Relaxed point defects in CdNaIn3P6S18 (R3)

Each is one defect in a periodic cell, named by the atoms that it adds and removes. Nearby atoms may have rearranged, and its site needn't be the most stable one. Unless it was free, the lattice is the bulk crystal's, which may come from another functional.

One In vacancy (Cd2In5Na2P12S36, charge +1, atomic moments summing to 1.3 μB), loosely relaxed in r2SCAN+rVV10:
57
Lattice="-5.3336 -9.238 0 -10.6671 0 0 0 -6.1587 -13.3133" pbc="T T T"
In -7.179 -12.272 -13.258
Cd -10.37 -6.183 -13.278
P -3.456 -6.095 -12.296
P -14.261 -12.3 -12.16
P -8.991 -9.376 -12.129
S -10.429 -14.312 -11.813
S -7.054 -14.394 -11.709
S -5.311 -11.334 -11.651
S -3.507 -8.025 -11.691
S -14.063 -14.215 -11.613
S -9.043 -11.368 -11.629
S -10.69 -8.384 -11.604
S -12.64 -11.269 -11.547
S -7.404 -8.495 -11.348
S -7.26 -10.262 -8.352
S -1.967 -7.17 -8.362
S -5.292 -7.087 -8.363
S -7.251 -4.113 -8.356
S -14.252 -10.35 -8.317
S -10.685 -10.16 -8.304
S -8.874 -7.33 -8.326
S -3.477 -4.181 -8.317
S -10.603 -3.979 -8.349
P -14.227 -12.294 -7.777
P -8.908 -9.282 -7.767
P -3.611 -6.152 -7.776
Cd -10.684 -12.334 -6.696
In -7.096 -6.326 -6.661
In -7 -12.2 -6.638
In -12.605 -9.19 -6.648
Na -10.71 -6.16 -6.62
P -8.932 -9.258 -5.539
P -3.568 -6.127 -5.534
P -8.879 -3.115 -5.537
S -12.548 -11.299 -4.99
S -8.847 -11.24 -4.999
S -10.657 -8.373 -4.962
S -7.24 -8.326 -4.989
S -5.319 -5.225 -4.986
S -8.767 -5.062 -4.988
S -1.953 -5.064 -4.952
S -15.866 -11.391 -4.933
S -3.562 -8.059 -4.949
S -10.315 -10.069 -1.953
S -8.665 -7.276 -1.771
S -12.583 -7.056 -1.716
S -5.228 -7.078 -1.667
S -7.288 -4.15 -1.652
S -1.676 -1.04 -1.673
S -10.645 -4.146 -1.632
S -3.605 -4.124 -1.641
S -8.753 -1.241 -1.614
P -8.686 -9.21 -1.213
P -3.543 -6.09 -1.113
P -8.956 -3.16 -1.063
In -12.468 -3.181 -0.011
Na -5.583 -2.685 -0.021

One In vacancy (Cd2In5Na2P12S36, charge -1, atomic moments summing to 1.3 μB), relaxed in r2SCAN+rVV10:
57
Lattice="-5.3336 -9.238 0 -10.6671 0 0 0 -6.1587 -13.3133" pbc="T T T"
In -7.226 -12.286 -13.254
Na -5.522 -8.95 -13.289
P -3.492 -6.143 -12.255
P -14.284 -12.294 -12.2
P -8.958 -9.326 -12.146
S -10.463 -14.422 -11.717
S -7.102 -14.412 -11.686
S -9.061 -11.309 -11.661
S -5.339 -11.342 -11.664
S -3.462 -8.085 -11.664
S -14.106 -14.216 -11.647
S -12.642 -11.281 -11.615
S -10.685 -8.358 -11.636
S -7.396 -8.364 -11.429
S -7.253 -10.249 -8.369
S -1.936 -7.142 -8.365
S -14.241 -10.35 -8.303
S -10.676 -10.141 -8.321
S -8.873 -7.317 -8.327
S -5.269 -7.076 -8.348
S -3.462 -4.164 -8.312
S -7.24 -4.122 -8.342
S -10.579 -3.99 -8.339
P -14.211 -12.287 -7.767
P -8.898 -9.27 -7.778
P -3.588 -6.139 -7.774
Cd -10.679 -12.327 -6.704
In -6.974 -12.194 -6.651
In -12.605 -9.18 -6.659
In -7.09 -6.336 -6.654
Na -10.684 -6.154 -6.596
P -8.921 -9.252 -5.548
P -3.55 -6.139 -5.539
P -8.87 -3.118 -5.535
S -12.538 -11.3 -4.994
S -8.823 -11.237 -5.021
S -10.654 -8.386 -4.976
S -7.234 -8.327 -4.975
S -3.584 -8.073 -4.985
S -5.302 -5.233 -4.995
S -8.747 -5.064 -4.976
S -1.94 -5.073 -4.954
S -15.855 -11.396 -4.925
S -5.041 -0.908 -1.861
S -8.746 -7.294 -1.695
S -5.28 -7.055 -1.668
S -12.561 -7.008 -1.683
S -7.277 -4.137 -1.658
S -3.612 -4.141 -1.664
S -8.761 -1.211 -1.657
S -10.604 -4.135 -1.628
S -1.701 -1.02 -1.645
P -8.761 -9.245 -1.172
P -3.553 -6.112 -1.114
P -8.932 -3.122 -1.072
Cd -15.733 -9.238 -0.003
In -12.456 -3.19 -0.04

One In vacancy (Cd2In5Na2P12S36, charge -3), relaxed in r2SCAN+rVV10:
57
Lattice="-5.3336 -9.238 0 -10.6671 0 0 0 -6.1587 -13.3133" pbc="T T T"
Na -5.506 -8.959 -13.271
In -7.227 -12.301 -13.235
P -14.253 -12.33 -12.229
P -3.543 -6.152 -12.201
P -8.901 -9.306 -12.137
S -7.088 -14.448 -11.701
S -5.306 -11.351 -11.679
S -9.059 -11.283 -11.683
S -10.669 -8.372 -11.661
S -3.414 -8.129 -11.673
S -10.462 -14.47 -11.576
S -14.11 -14.236 -11.617
S -12.607 -11.319 -11.639
S -7.376 -8.289 -11.433
S -7.248 -10.242 -8.364
S -1.938 -7.132 -8.369
S -14.226 -10.35 -8.314
S -10.669 -10.136 -8.322
S -8.871 -7.313 -8.321
S -5.27 -7.074 -8.336
S -3.463 -4.157 -8.316
S -7.236 -4.12 -8.343
S -10.575 -3.984 -8.345
P -14.207 -12.285 -7.774
P -8.891 -9.265 -7.775
P -3.59 -6.131 -7.776
Cd -10.676 -12.322 -6.702
In -12.6 -9.172 -6.665
In -6.981 -12.195 -6.649
In -7.086 -6.335 -6.647
Na -10.686 -6.147 -6.6
P -8.924 -9.247 -5.542
P -3.546 -6.136 -5.54
P -8.87 -3.11 -5.539
S -12.538 -11.296 -4.996
S -8.828 -11.228 -5.009
S -10.658 -8.379 -4.978
S -7.242 -8.319 -4.961
S -3.594 -8.074 -5.006
S -5.296 -5.23 -4.991
S -8.748 -5.056 -4.982
S -1.938 -5.072 -4.953
S -15.852 -11.389 -4.93
S -5.102 -0.896 -1.852
S -12.601 -7.086 -1.799
S -8.784 -7.28 -1.66
S -5.315 -7.037 -1.654
S -7.278 -4.126 -1.655
S -8.725 -1.187 -1.662
S -3.657 -4.152 -1.641
S -10.594 -4.112 -1.643
S -1.747 -0.997 -1.625
P -3.508 -6.155 -1.165
P -8.838 -9.238 -1.142
P -8.934 -3.093 -1.079
In -12.464 -3.207 -0.072
Cd -15.723 -9.232 -0.025

One In vacancy (Cd2In5Na2P12S36, charge -2, atomic moments summing to 0.7 μB), relaxed in r2SCAN+rVV10:
57
Lattice="-5.3336 -9.238 0 -10.6671 0 0 0 -6.1587 -13.3133" pbc="T T T"
Na -5.514 -8.968 -13.266
In -7.226 -12.288 -13.233
P -14.278 -12.311 -12.223
P -3.497 -6.164 -12.218
P -8.916 -9.309 -12.143
S -7.086 -14.429 -11.683
S -9.063 -11.288 -11.675
S -5.321 -11.341 -11.667
S -10.678 -8.372 -11.671
S -3.425 -8.124 -11.667
S -10.451 -14.478 -11.644
S -14.125 -14.223 -11.632
S -12.625 -11.309 -11.628
S -7.382 -8.308 -11.434
S -7.25 -10.245 -8.362
S -1.939 -7.132 -8.37
S -14.231 -10.351 -8.311
S -10.672 -10.136 -8.321
S -8.872 -7.313 -8.324
S -5.271 -7.074 -8.339
S -3.465 -4.157 -8.316
S -7.238 -4.12 -8.343
S -10.58 -3.986 -8.341
P -14.21 -12.287 -7.773
P -8.894 -9.264 -7.776
P -3.591 -6.131 -7.775
Cd -10.679 -12.323 -6.703
In -12.605 -9.171 -6.666
In -6.981 -12.195 -6.65
In -7.09 -6.332 -6.649
Na -10.686 -6.151 -6.6
P -8.925 -9.248 -5.544
P -3.546 -6.135 -5.54
P -8.873 -3.11 -5.539
S -12.54 -11.294 -5.001
S -8.828 -11.23 -5.014
S -10.659 -8.382 -4.977
S -7.243 -8.319 -4.966
S -3.589 -8.071 -4.996
S -5.298 -5.231 -4.994
S -8.751 -5.056 -4.982
S -1.938 -5.068 -4.955
S -15.857 -11.386 -4.934
S -12.604 -7.046 -1.753
S -5.072 -0.903 -1.833
S -8.77 -7.291 -1.664
S -5.312 -7.043 -1.659
S -7.28 -4.142 -1.651
S -8.718 -1.198 -1.658
S -10.593 -4.122 -1.649
S -3.645 -4.132 -1.648
S -1.728 -1.012 -1.635
P -8.791 -9.246 -1.141
P -3.537 -6.126 -1.148
P -8.93 -3.105 -1.078
In -12.449 -3.225 -0.065
Cd -15.717 -9.236 -0.027

One P vacancy (Cd2In6Na2P11S36, charge +1), loosely relaxed in r2SCAN+rVV10:
57
Lattice="-5.3336 -9.238 0 -10.6671 0 0 0 -6.1587 -13.3133" pbc="T T T"
In -12.386 -9.417 -13.31
Na -5.306 -9.245 -13.278
P -14.208 -12.328 -12.213
P -8.835 -9.206 -12.193
P -3.499 -6.188 -12.215
S -7.167 -14.372 -11.668
S -14.128 -14.315 -11.688
S -10.592 -8.299 -11.659
S -10.473 -14.434 -11.622
S -5.272 -11.467 -11.628
S -12.517 -11.41 -11.637
S -8.856 -11.133 -11.6
S -7.213 -8.149 -11.621
S -3.386 -8.133 -11.649
S -14.08 -10.372 -8.381
S -8.758 -7.386 -8.39
S -1.926 -7.143 -8.357
S -5.249 -7.008 -8.354
S -7.304 -4.209 -8.37
S -10.712 -10.042 -8.315
S -10.661 -3.867 -8.306
S -3.376 -4.114 -8.215
S -8.837 -9.348 -7.873
P -14.207 -12.273 -7.774
P -3.552 -6.13 -7.748
Cd -10.729 -12.354 -6.831
Na -10.598 -6.203 -6.726
In -12.611 -9.17 -6.613
In -7.049 -6.313 -6.623
In -1.564 -3.271 -6.351
P -8.862 -9.277 -5.602
P -3.558 -6.2 -5.512
P -8.826 -3.126 -5.537
S -8.838 -11.27 -5.137
S -7.115 -8.443 -5.13
S -12.473 -11.338 -5.017
S -10.538 -8.39 -4.995
S -3.653 -8.143 -5.002
S -5.257 -5.222 -4.96
S -8.764 -5.078 -4.99
S -15.788 -11.36 -4.913
S -1.85 -5.296 -4.853
S -8.841 -7.281 -1.688
S -12.54 -7.169 -1.715
S -5.304 -7.058 -1.672
S -3.487 -4.242 -1.697
S -7.229 -4.073 -1.711
S -10.556 -4.023 -1.665
S -8.755 -1.094 -1.664
S -1.868 -1.061 -1.706
S -5.208 -0.918 -1.7
P -8.836 -9.215 -1.134
P -3.522 -6.191 -1.13
P -8.878 -3.068 -1.111
Cd -15.976 -9.244 -0.069
In -12.266 -9.118 0
In -7.242 -6.098 -0.001

One P vacancy (Cd2In6Na2P11S36, charge +3), loosely relaxed in r2SCAN+rVV10:
57
Lattice="-5.3336 -9.238 0 -10.6671 0 0 0 -6.1587 -13.3133" pbc="T T T"
In -7.176 -12.462 -13.283
Na -5.268 -9.303 -13.106
P -14.146 -12.483 -12.25
P -3.41 -6.372 -12.203
P -9.026 -9.574 -12.001
S -13.987 -14.495 -11.795
S -12.465 -11.561 -11.678
S -7.084 -14.549 -11.646
S -5.214 -11.671 -11.605
S -9.018 -11.522 -11.604
S -10.676 -8.526 -11.575
S -3.293 -8.296 -11.605
S -5.091 -5.43 -11.584
S -7.412 -8.653 -10.805
S -8.432 -7.878 -9.26
S -14.071 -10.204 -8.413
S -10.94 -9.988 -8.443
S -2.075 -6.992 -8.374
S -5.544 -12.711 -8.255
S -7.555 -4.173 -8.31
S -5.38 -6.73 -8.208
S -3.424 -3.915 -8.159
S -8.96 -9.632 -8.127
P -14.344 -12.066 -7.732
P -3.627 -5.91 -7.687
Na -10.548 -5.924 -7.107
Cd -10.876 -12.199 -6.99
In -12.714 -8.974 -6.595
In -6.935 -5.906 -6.295
In -1.629 -3.059 -6.172
P -8.881 -9.113 -5.861
S -7.061 -8.362 -5.569
P -3.536 -6.012 -5.453
P -8.887 -2.908 -5.484
S -10.478 -8.063 -5.331
S -8.963 -11.024 -5.162
S -12.469 -11.187 -5.033
S -3.718 -7.959 -4.975
S -8.887 -4.892 -4.968
S -1.755 -5.204 -4.872
S -15.805 -11.163 -4.757
S -5.142 -4.938 -4.78
S -12.495 -7.11 -1.884
S -8.786 -7.43 -1.681
S -5.265 -7.192 -1.705
S -3.554 -4.297 -1.664
S -1.774 -1.198 -1.705
S -5.136 -1.05 -1.677
S -10.414 -4.124 -1.609
S -7.113 -4.185 -1.508
S -8.604 -1.227 -1.419
P -3.526 -6.266 -1.174
P -8.742 -9.362 -1.131
P -8.768 -3.202 -0.927
In -12.032 -8.868 -0.199
In -12.382 -3.416 -0.065
Cd -10.585 -0.139 -0.061

One P vacancy (Cd2In6Na2P11S36, charge -1), loosely relaxed in r2SCAN+rVV10:
57
Lattice="-5.3336 -9.238 0 -10.6671 0 0 0 -6.1587 -13.3133" pbc="T T T"
In -12.267 -15.266 -13.277
In -7.231 -12.269 -13.286
In -12.386 -9.427 -13.285
Na -5.317 -9.232 -13.236
P -14.207 -12.344 -12.185
P -8.84 -9.22 -12.152
P -3.494 -6.202 -12.172
S -14.127 -14.327 -11.651
S -10.477 -14.473 -11.568
S -7.159 -14.388 -11.632
S -5.27 -11.466 -11.618
S -12.518 -11.422 -11.613
S -8.848 -11.15 -11.567
S -10.599 -8.323 -11.62
S -7.23 -8.158 -11.563
S -3.376 -8.148 -11.615
S -10.428 -4.02 -8.499
S -13.973 -10.484 -8.354
S -7.062 -4.248 -8.38
S -12.638 -7.283 -8.259
S -9.044 -7.283 -8.294
S -5.29 -7.274 -8.309
S -3.442 -4.332 -8.315
S -10.835 -10.125 -8.243
S -8.983 -9.288 -7.895
P -14.071 -12.466 -7.841
P -3.624 -6.245 -7.714
In -6.052 -10.543 -7.613
In -7.13 -6.362 -6.714
Cd -5.164 -3.201 -6.694
Na -10.906 -5.896 -6.587
In -12.596 -9.223 -6.455
P -8.929 -9.351 -5.572
P -8.817 -3.188 -5.601
P -3.618 -6.28 -5.462
S -8.717 -11.282 -5.157
S -15.805 -11.481 -5.09
S -7.221 -8.411 -5.109
S -12.437 -11.438 -5.022
S -10.576 -8.353 -4.989
S -3.779 -8.27 -5
S -5.395 -5.369 -4.989
S -8.77 -5.131 -5.017
S -2.093 -5.282 -4.752
S -12.544 -7.18 -1.693
S -7.232 -4.079 -1.673
S -10.559 -4.007 -1.654
S -1.867 -1.059 -1.672
S -5.206 -0.915 -1.656
S -8.847 -7.284 -1.639
S -5.301 -7.067 -1.637
S -3.499 -4.243 -1.643
S -8.75 -1.1 -1.618
P -8.832 -9.219 -1.092
P -3.519 -6.197 -1.103
P -8.879 -3.074 -1.074
Cd -10.64 -0.02 -0.032

One P vacancy (Cd2In6Na2P11S36, charge -3), relaxed in r2SCAN+rVV10:
57
Lattice="-5.3336 -9.238 0 -10.6671 0 0 0 -6.1587 -13.3133" pbc="T T T"
In -7.283 -12.233 -13.254
Na -5.328 -9.225 -13.274
In -12.316 -15.267 -13.238
In -12.384 -9.413 -13.111
P -3.549 -6.147 -12.173
P -14.245 -12.308 -12.147
P -8.844 -9.166 -12.095
S -10.512 -14.372 -11.595
S -7.207 -14.352 -11.619
S -14.185 -14.292 -11.612
S -5.33 -11.446 -11.605
S -7.201 -8.127 -11.565
S -3.466 -8.088 -11.591
S -8.857 -11.09 -11.511
S -10.578 -8.232 -11.541
S -12.633 -11.354 -11.406
S -10.92 -10.303 -8.684
S -1.81 -7.042 -8.554
S -5.193 -7.052 -8.502
S -8.697 -7.215 -8.412
S -3.435 -4.131 -8.372
S -7.389 -4.032 -8.375
S -10.712 -3.948 -8.26
S -3.939 -10.305 -8.162
P -3.509 -6.129 -7.948
P -14.32 -12.247 -7.727
S -7.75 -10.038 -7.58
In -12.422 -9.269 -7.112
Cd -10.675 -12.137 -6.967
In -7.145 -6.507 -6.756
Na -10.516 -6.226 -6.756
In -6.991 -12.181 -6.492
P -8.599 -9.505 -5.758
P -3.488 -6.226 -5.722
P -8.839 -3.141 -5.493
S -10.418 -8.585 -5.438
S -3.394 -8.17 -5.249
S -5.252 -5.318 -5.209
S -1.871 -5.203 -5.058
S -12.507 -11.315 -5.041
S -8.706 -5.09 -4.954
S -8.876 -11.345 -4.835
S -7.228 -8.331 -4.816
S -10.48 -2.221 -4.773
S -5.247 -0.864 -1.667
S -12.578 -7.159 -1.648
S -8.87 -7.249 -1.63
S -5.322 -7.02 -1.64
S -3.451 -4.217 -1.614
S -7.29 -4.048 -1.649
S -8.796 -1.08 -1.6
S -1.903 -1.042 -1.624
S -10.607 -3.997 -1.543
P -8.865 -9.186 -1.092
P -3.549 -6.162 -1.067
P -8.923 -3.043 -1.018
Cd -5.347 -9.221 -0.012

One P vacancy (Cd2In6Na2P11S36, charge +2, atomic moments summing to 0.6 μB), loosely relaxed in r2SCAN+rVV10:
57
Lattice="-5.3336 -9.238 0 -10.6671 0 0 0 -6.1587 -13.3133" pbc="T T T"
Na -5.392 -9.238 -13.188
P -14.282 -12.347 -12.283
P -3.545 -6.306 -12.216
P -9.125 -9.522 -12.068
S -14.146 -14.366 -11.835
S -7.215 -14.491 -11.654
S -12.599 -11.459 -11.672
S -9.127 -11.47 -11.655
S -10.558 -14.596 -11.602
S -5.359 -11.564 -11.632
S -10.735 -8.452 -11.558
S -3.432 -8.231 -11.618
S -7.361 -8.65 -11.128
S -8.003 -7.167 -10.031
S -14.049 -10.324 -8.319
S -10.741 -9.966 -8.283
S -1.953 -7.113 -8.349
S -7.309 -4.223 -8.26
S -15.978 -13.035 -8.247
S -5.249 -6.844 -8.209
S -3.303 -4.025 -8.171
S -8.908 -9.162 -7.822
P -14.193 -12.212 -7.702
P -3.497 -6.024 -7.672
Na -10.384 -6.272 -6.951
Cd -10.672 -12.184 -6.917
In -12.546 -9.108 -6.541
In -6.822 -6.054 -6.296
In -1.534 -3.174 -6.271
P -8.857 -9.191 -5.716
P -8.79 -3.054 -5.468
P -3.424 -6.114 -5.443
S -7.062 -8.381 -5.264
S -8.819 -11.162 -5.107
S -12.412 -11.317 -4.952
S -10.489 -8.292 -4.965
S -3.624 -8.061 -4.978
S -12.325 -5.281 -4.87
S -8.781 -5.032 -4.94
S -15.739 -11.282 -4.829
S -5.039 -5.039 -4.802
S -12.597 -7.043 -1.858
S -8.903 -7.367 -1.696
S -5.368 -7.122 -1.723
S -3.63 -4.217 -1.71
S -10.585 -4.044 -1.668
S -1.902 -1.129 -1.714
S -5.26 -0.988 -1.702
S -7.264 -4.134 -1.572
S -8.748 -1.166 -1.443
P -3.634 -6.176 -1.199
P -8.874 -9.296 -1.143
P -8.923 -3.161 -0.978
In -12.185 -8.854 -0.204
Cd -0.056 -0.085 -0.069
In -7.293 -6.238 0.001
In -12.483 -3.323 -0.046

One P vacancy (Cd2In6Na2P11S36, charge -2, atomic moments summing to 0.7 μB), loosely relaxed in r2SCAN+rVV10:
57
Lattice="-5.3336 -9.238 0 -10.6671 0 0 0 -6.1587 -13.3133" pbc="T T T"
In -12.313 -15.254 -13.274
In -7.28 -12.23 -13.271
Na -5.335 -9.205 -13.289
In -12.403 -9.383 -13.206
P -14.252 -12.295 -12.182
P -3.543 -6.151 -12.187
P -8.856 -9.169 -12.127
S -14.177 -14.277 -11.651
S -10.515 -14.393 -11.605
S -7.206 -14.349 -11.632
S -5.326 -11.432 -11.62
S -10.599 -8.251 -11.58
S -7.22 -8.119 -11.59
S -3.449 -8.095 -11.616
S -12.611 -11.347 -11.523
S -8.866 -11.094 -11.543
S -10.971 -10.394 -8.521
S -1.822 -7.088 -8.512
S -8.615 -7.059 -8.413
S -5.181 -7.043 -8.444
S -7.406 -4.069 -8.408
S -3.434 -4.133 -8.33
S -10.728 -3.955 -8.283
S -3.952 -10.315 -8.169
P -3.487 -6.133 -7.889
P -14.333 -12.255 -7.746
S -7.838 -9.956 -7.619
In -12.487 -9.291 -6.994
Cd -10.689 -12.237 -6.814
Na -10.539 -6.221 -6.742
In -6.982 -12.154 -6.552
In -7.045 -6.548 -6.624
P -8.607 -9.499 -5.745
P -3.447 -6.217 -5.662
P -8.858 -3.158 -5.507
S -10.388 -8.558 -5.386
S -3.413 -8.162 -5.172
S -5.223 -5.302 -5.136
S -12.542 -11.327 -5.003
S -1.845 -5.183 -5.021
S -8.71 -5.106 -4.966
S -8.821 -11.359 -4.861
S -15.837 -11.462 -4.815
S -7.173 -8.381 -4.809
S -12.575 -7.146 -1.679
S -3.479 -4.213 -1.659
S -7.286 -4.049 -1.665
S -5.243 -0.858 -1.685
S -8.866 -7.244 -1.648
S -5.328 -7.024 -1.649
S -10.604 -3.998 -1.586
S -8.797 -1.074 -1.616
S -1.897 -1.034 -1.642
P -8.865 -9.178 -1.104
P -3.55 -6.158 -1.1
P -8.924 -3.043 -1.047
Cd -5.342 -9.215 -0.025

One S vacancy (Cd2In6Na2P12S35, charge +2), relaxed in r2SCAN+rVV10:
57
Lattice="-5.3336 -9.238 0 -10.6671 0 0 0 -6.1587 -13.3133" pbc="T T T"
Cd -10.687 -6.19 -13.215
Na -5.429 -9.522 -12.823
P -3.591 -6.143 -12.323
P -13.818 -12.567 -12.151
P -8.832 -9.179 -12.18
S -10.622 -14.432 -11.831
S -7.303 -14.232 -11.799
S -3.388 -8.051 -11.66
S -8.534 -11.081 -11.556
S -10.641 -8.374 -11.612
S -7.317 -7.957 -11.628
S -14.089 -14.365 -11.457
S -12.919 -11.126 -11.247
S -1.888 -7.106 -8.373
S -5.221 -7.044 -8.366
S -10.548 -3.957 -8.375
S -14.226 -10.312 -8.299
S -7.191 -10.186 -8.348
S -10.634 -10.124 -8.316
S -8.838 -7.286 -8.34
S -7.199 -4.086 -8.343
S -3.431 -4.128 -8.316
P -14.18 -12.266 -7.775
P -8.86 -9.237 -7.778
P -3.544 -6.107 -7.777
Cd -10.643 -12.308 -6.682
In -6.947 -12.175 -6.661
In -12.564 -9.141 -6.664
In -7.039 -6.325 -6.663
Na -10.65 -6.126 -6.595
P -8.882 -9.226 -5.549
P -3.515 -6.114 -5.539
P -8.843 -3.091 -5.543
S -12.514 -11.266 -5.005
S -8.79 -11.213 -5.023
S -10.623 -8.373 -4.965
S -7.189 -8.305 -4.98
S -3.555 -8.054 -4.992
S -5.274 -5.219 -4.99
S -8.711 -5.037 -4.989
S -15.831 -11.362 -4.945
S -1.91 -5.045 -4.938
S -9.102 -7.438 -1.941
S -5.157 -1.229 -1.768
S -1.827 -1.039 -1.761
S -12.613 -7.159 -1.725
S -7.258 -4.04 -1.702
S -8.917 -1.112 -1.687
S -10.582 -4.14 -1.567
S -3.637 -4.256 -1.476
S -5.356 -7.081 -1.449
P -8.897 -9.338 -1.247
P -8.937 -3.081 -1.104
P -3.569 -6.215 -1.021
In -12.234 -9.334 -0.3
In -7.735 -6.166 -0.32
In -12.428 -3.101 -0.081

One S vacancy (Cd2In6Na2P12S35, charge -2), loosely relaxed in r2SCAN+rVV10:
57
Lattice="-5.3336 -9.238 0 -10.6671 0 0 0 -6.1587 -13.3133" pbc="T T T"
In -12.38 -15.277 -13.195
In -12.3 -9.945 -12.965
P -8.837 -9.163 -12.227
P -14.219 -12.317 -12.141
P -3.632 -6.093 -12.084
S -14.334 -14.386 -11.724
S -5.36 -11.447 -11.689
S -8.973 -11.107 -11.719
S -7.114 -8.232 -11.672
S -10.612 -14.257 -11.582
S -7.261 -14.304 -11.606
S -10.46 -8.197 -11.53
S -3.553 -7.962 -11.443
S -14.175 -10.364 -8.392
S -7.229 -10.246 -8.38
S -8.825 -7.326 -8.352
S -5.246 -7.084 -8.352
S -1.907 -7.134 -8.356
S -7.219 -4.133 -8.387
S -10.56 -3.997 -8.378
S -10.652 -10.138 -8.325
S -3.456 -4.165 -8.32
P -14.187 -12.295 -7.821
P -8.871 -9.27 -7.784
P -3.571 -6.143 -7.78
Cd -10.673 -12.331 -6.716
In -6.962 -12.21 -6.681
In -12.596 -9.176 -6.679
In -7.059 -6.347 -6.66
Na -10.644 -6.168 -6.625
P -8.905 -9.255 -5.55
P -8.862 -3.108 -5.587
P -3.531 -6.131 -5.547
S -15.838 -11.355 -5.005
S -12.534 -11.292 -5.031
S -8.813 -11.241 -5.028
S -10.641 -8.398 -4.973
S -7.235 -8.317 -4.952
S -3.566 -8.066 -4.995
S -5.288 -5.235 -5.006
S -1.901 -5.08 -4.99
S -8.735 -5.047 -5.013
S -3.617 -4.394 -1.889
S -10.51 -3.91 -1.841
S -7.175 -4.011 -1.698
S -8.748 -1.049 -1.656
S -12.591 -7.181 -1.612
S -8.922 -7.235 -1.607
S -5.376 -7.174 -1.645
S -2.015 -1.093 -1.571
S -5.285 -0.846 -1.61
P -8.877 -3.037 -1.17
P -3.626 -6.22 -1.088
P -8.906 -9.172 -1.015
Cd -0.117 -0.108 -0.059
In -7.227 -6.061 -0.017
Na -5.109 -3.078 -0.015

One S vacancy (Cd2In6Na2P12S35, charge -4), loosely relaxed in r2SCAN+rVV10:
57
Lattice="-5.3336 -9.238 0 -10.6671 0 0 0 -6.1587 -13.3133" pbc="T T T"
In -12.306 -15.248 -13.241
In -12.361 -9.478 -13.161
In -6.892 -12.053 -12.74
P -8.971 -9.217 -12.247
P -14.259 -12.245 -12.093
P -3.524 -6.311 -12.087
S -14.159 -14.305 -11.712
S -12.335 -11.525 -11.681
S -9.266 -11.103 -11.722
S -7.274 -8.269 -11.659
S -3.548 -8.317 -11.651
S -10.618 -8.139 -11.698
S -1.843 -5.386 -11.459
S -5.173 -5.347 -11.463
S -15.66 -13.279 -8.747
S -7.362 -10.106 -8.506
S -14.152 -10.383 -8.358
S -10.731 -10.08 -8.353
S -3.468 -4.34 -8.383
S -7.086 -4.125 -8.366
S -5.329 -7.255 -8.314
S -2.016 -7.265 -8.334
S -9.022 -7.207 -8.336
P -14.144 -12.338 -7.89
P -8.958 -9.191 -7.842
P -3.668 -6.248 -7.756
Cd -10.464 -12.338 -6.847
In -7.154 -6.307 -6.744
Na -10.874 -5.924 -6.744
In -12.621 -9.231 -6.569
In -6.805 -12.127 -6.546
P -9.024 -9.191 -5.593
P -8.782 -3.085 -5.595
P -3.635 -6.278 -5.508
S -12.307 -11.443 -5.155
S -3.799 -8.257 -5.058
S -8.83 -5.051 -5.086
S -7.326 -8.269 -5.024
S -10.711 -8.194 -5.04
S -5.37 -5.302 -5.048
S -8.992 -11.1 -4.946
S -2.066 -5.33 -4.801
S -15.457 -11.196 -4.718
S -5.17 -7.028 -1.765
S -7.366 -4.022 -1.838
S -10.672 -3.825 -1.74
S -12.436 -7.125 -1.612
S -3.421 -4.24 -1.615
S -1.926 -1.052 -1.603
S -8.753 -0.997 -1.624
S -5.211 -0.832 -1.612
S -8.694 -7.219 -1.381
P -8.922 -2.998 -1.173
P -8.83 -9.143 -0.992
P -3.464 -6.202 -1.032
Cd -5.361 -9.096 -0.155
Na -5.42 -3.161 -0.111

One S vacancy (Cd2In6Na2P12S35, charge +1, atomic moments summing to 0.6 μB), loosely relaxed in r2SCAN+rVV10:
57
Lattice="-5.3336 -9.238 0 -10.6671 0 0 0 -6.1587 -13.3133" pbc="T T T"
Cd -10.658 -6.223 -13.238
Na -5.388 -9.425 -12.95
P -8.807 -9.225 -12.191
P -3.552 -6.158 -12.25
P -14.245 -12.4 -12.112
S -7.223 -14.277 -11.782
S -10.538 -14.415 -11.683
S -14.085 -14.384 -11.617
S -8.533 -11.148 -11.612
S -10.619 -8.438 -11.624
S -3.359 -8.076 -11.61
S -7.291 -8.046 -11.584
S -12.698 -11.295 -11.475
S -1.89 -7.101 -8.368
S -5.226 -7.046 -8.35
S -10.551 -3.949 -8.375
S -14.2 -10.32 -8.326
S -7.197 -10.185 -8.338
S -10.634 -10.114 -8.315
S -8.843 -7.285 -8.339
S -7.206 -4.097 -8.346
S -3.43 -4.127 -8.316
P -14.179 -12.262 -7.783
P -8.863 -9.231 -7.768
P -3.547 -6.106 -7.775
Cd -10.649 -12.299 -6.696
In -6.954 -12.169 -6.657
In -12.573 -9.141 -6.668
In -7.054 -6.323 -6.661
Na -10.653 -6.121 -6.603
P -8.846 -3.086 -5.552
P -8.891 -9.22 -5.54
P -3.519 -6.11 -5.541
S -15.832 -11.354 -4.953
S -12.518 -11.264 -5.009
S -8.802 -11.206 -5.014
S -10.635 -8.369 -4.964
S -7.205 -8.294 -4.962
S -3.568 -8.049 -5.002
S -5.277 -5.211 -5.001
S -8.722 -5.031 -4.993
S -1.91 -5.044 -4.946
S -9.098 -7.429 -1.863
S -12.643 -7.134 -1.71
S -7.235 -4.042 -1.731
S -8.871 -1.116 -1.661
S -1.882 -1.073 -1.716
S -5.37 -7.095 -1.572
S -3.628 -4.233 -1.573
S -10.562 -4.126 -1.616
S -5.254 -1.127 -1.635
P -8.915 -9.331 -1.17
P -8.916 -3.088 -1.114
P -3.606 -6.185 -1.033
In -7.579 -6.194 -0.343
In -12.301 -9.15 -0.092
In -12.427 -3.223 -0.045
